Relaxed point defects in CuGaTe2 (I-42d)

Each is one defect in a periodic cell, named by the atoms that it adds and removes. Nearby atoms may have rearranged, and its site needn't be the most stable one. Unless it was free, the lattice is the bulk crystal's, which may come from another functional.

One interstitial H atom (Cu12Ga12HTe24, charge +1), loosely relaxed in r2SCAN+rVV10:
49
Lattice="2.9997 -8.9992 -5.9788 2.9997 8.9992 -5.9788 8.9992 -2.9997 5.9788" pbc="T T T"
Cu 6.015 -3.01 -8.964
Ga 9.088 -0.08 -8.913
Cu 5.984 3.048 -8.919
Te 4.501 -4.428 -7.481
Te 7.513 -1.595 -7.466
Te 4.519 1.541 -7.475
Ga 6.083 -5.955 -6.063
Cu 3.018 -2.992 -5.986
Cu 9.017 -3.018 -5.968
Ga 6.033 -0.011 -5.973
Ga 11.997 -0.002 -5.966
Cu 3.021 2.992 -5.991
Ga 5.955 6.015 -5.946
Te 4.527 -7.591 -4.57
Te 7.588 -4.512 -4.469
Te 13.57 -4.522 -4.472
Te 4.438 -1.498 -4.491
Te 10.433 -1.505 -4.482
Te 7.596 1.493 -4.488
Te 4.429 4.478 -4.473
H 4.496 -6.236 -3.334
Cu 9.031 -6.011 -2.994
Ga 6.024 -2.978 -3.008
Ga 12.004 -3.01 -3.005
Cu 3.015 0.007 -3.004
Cu 9.011 -0.004 -2.985
Ga 6.042 2.999 -3
Ga 11.997 3.002 -2.978
Te 10.486 -10.541 -1.515
Te 7.517 -7.416 -1.497
Te 10.513 -4.572 -1.502
Te 4.53 -4.521 -1.452
Te 1.512 -1.404 -1.493
Te 7.516 -1.435 -1.494
Te 4.535 1.418 -1.522
Te 10.514 1.42 -1.496
Te 7.52 4.565 -1.491
Cu 11.901 5.951 -0.062
Cu 6.016 -6.003 0.004
Ga 9.021 -3.004 -0.005
Cu 6.02 -0.005 -0.005
Ga 9.011 2.986 -0.012
Te 10.581 -7.482 1.485
Te 7.448 -4.501 1.491
Te 4.609 -1.526 1.478
Te 10.587 -1.501 1.484
Te 7.445 1.492 1.486
Cu 6.017 -3.018 2.988
Ga 9.021 -0.004 2.971

One interstitial H atom (Cu12Ga12HTe24, charge -1), loosely relaxed in r2SCAN+rVV10:
49
Lattice="2.9997 -8.9992 -5.9788 2.9997 8.9992 -5.9788 8.9992 -2.9997 5.9788" pbc="T T T"
Cu 6.041 -2.932 -8.95
Te 4.493 -4.397 -7.497
Te 7.588 -1.57 -7.463
Te 4.57 1.558 -7.503
Cu 9.135 -3.059 -6.07
Ga 6.007 -5.964 -6.014
Cu 3.014 -2.957 -6.008
Ga 6.062 0.002 -6.011
Cu 3.075 2.974 -6.033
Ga 5.968 6.008 -5.986
Te 4.451 -7.461 -4.509
Te 7.564 -4.43 -4.534
Te 13.645 -4.378 -4.465
Te 10.441 -1.492 -4.53
Te 4.425 -1.444 -4.516
Te 7.542 1.547 -4.488
Te 4.428 4.509 -4.488
Cu 8.983 0.002 -3.067
Ga 6.016 -8.978 -3.017
Cu 3.014 -5.96 -3.025
Cu 8.921 -5.92 -2.978
Ga 5.977 -2.969 -3.026
Ga 12.013 -2.955 -3.014
Cu 2.968 0.051 -3.031
Ga 6.064 3.124 -2.935
Cu 8.914 5.986 -2.946
Te 10.583 1.366 -1.625
Te 4.482 1.482 -1.555
Te 10.499 -10.548 -1.549
Te 7.481 -7.404 -1.49
Te 4.496 -4.538 -1.51
Te 10.496 -4.53 -1.528
Te 1.501 -1.412 -1.532
Te 7.488 -1.402 -1.536
Te 7.666 4.411 -1.397
Cu 5.943 0.005 -0.058
Cu 0.032 0.07 -0.06
Ga 9.024 -8.993 -0.044
Cu 5.992 -5.968 0.007
Ga 8.982 -2.977 -0.032
Ga 9.539 2.453 0.536
Te 10.586 -7.465 1.447
Te 10.547 -1.464 1.438
Te 7.41 -4.449 1.484
Te 4.559 -1.499 1.468
Te 7.267 1.537 1.488
H 10.382 1.495 1.506
Ga 9.001 -5.973 2.933
Ga 8.952 0.09 2.901

One interstitial H atom (Cu24Ga24HTe48, atomic moments summing to 0.7 μB), relaxed in r2SCAN+rVV10:
97
Lattice="-8.9992 -8.9992 -5.9788 8.9992 -8.9992 -5.9788 5.9995 -5.9995 11.9577" pbc="T T T"
Te 1.484 -16.641 -10.519
Cu 0.273 -14.786 -9.203
Te -1.377 -16.326 -7.603
Te 1.548 -13.52 -7.361
Ga 0.003 -17.952 -6.024
Cu -2.941 -15.011 -6.045
Ga 5.994 -11.991 -5.992
Cu 3.037 -15.028 -5.948
Ga -0.018 -11.964 -5.932
Te 4.429 -19.497 -4.486
Te 1.572 -16.504 -4.482
Te -1.577 -13.507 -4.482
Te 4.44 -13.49 -4.484
Te -4.39 -10.528 -4.495
Te 1.571 -10.467 -4.47
Te 7.562 -10.515 -4.479
Te -1.567 -7.493 -4.498
Te 4.417 -7.504 -4.495
Cu 3.006 -17.993 -2.991
Ga 0.016 -14.985 -2.993
Ga 6.013 -14.983 -2.995
Cu -2.984 -12.011 -2.97
Cu 3.022 -11.972 -2.994
Cu 9.008 -12.005 -2.989
Ga -5.956 -9.064 -2.977
Ga 0.002 -8.97 -2.981
Ga 6.036 -8.948 -3
Cu -2.991 -6 -2.993
Cu 3.004 -5.998 -2.997
Te 1.487 -19.42 -1.519
Te 4.498 -16.543 -1.511
Te -4.495 -13.435 -1.488
Te 1.513 -13.406 -1.504
Te 7.508 -13.429 -1.488
Te -1.491 -10.557 -1.494
Te 10.505 -10.583 -1.482
Te 4.532 -10.533 -1.511
Te -4.493 -7.44 -1.507
Te 1.505 -7.412 -1.486
Te -1.497 -4.568 -1.494
Te 4.5 -4.566 -1.499
Cu 0.002 -17.997 -0.007
Cu 5.977 -17.986 -0.02
Ga 3.002 -14.983 -0.006
Ga 9.01 -15.008 -0.004
Cu 0.001 -11.998 -0.002
Cu 5.999 -11.99 -0.009
Ga -2.996 -8.999 0.005
Ga 3.013 -8.992 -0.006
Cu -0.003 -5.995 0.008
Ga 3.002 -3.004 0.002
Cu -0.032 -0.056 -0.036
Te 4.476 -19.452 1.448
Te 1.41 -16.47 1.477
Te 7.424 -16.508 1.481
Te -1.437 -13.49 1.492
Te 4.574 -13.486 1.485
Te 10.569 -13.505 1.498
Te 1.438 -10.493 1.484
Te 7.432 -10.466 1.452
Te -1.424 -7.503 1.499
Te 4.605 -7.485 1.457
Te 1.435 -4.5 1.495
H 7.214 -19.903 1.846
Ga 2.958 -17.964 2.99
Ga 8.989 -17.998 2.994
Cu -0.002 -14.977 2.989
Cu 6.01 -14.989 2.969
Cu 12.013 -14.995 2.987
Ga -2.993 -11.987 2.99
Ga 3.005 -11.989 2.983
Ga 8.989 -11.98 2.956
Cu 0.003 -9.013 2.995
Cu 6.008 -8.99 2.973
Ga 3.023 -6 2.973
Te -1.492 -16.441 4.462
Te 4.51 -16.423 4.468
Te 10.503 -16.415 4.475
Te 1.512 -13.557 4.476
Te 7.503 -13.556 4.462
Te 13.503 -13.556 4.484
Te -1.502 -10.43 4.494
Te 4.505 -10.415 4.472
Te 1.516 -7.572 4.469
Te 7.51 -7.561 4.474
Cu 3.007 -15 5.966
Cu 8.991 -14.993 5.965
Ga -0.008 -12.008 5.991
Ga 6.004 -11.994 5.962
Ga 11.954 -12.005 5.954
Cu 2.994 -9.006 5.982
Ga 6.004 -6.006 5.981
Cu 3.006 -3.011 5.988
Te 1.56 -10.503 7.48
Te 7.574 -10.503 7.461
Te 4.431 -7.505 7.472
Ga 6.002 -9.01 8.957
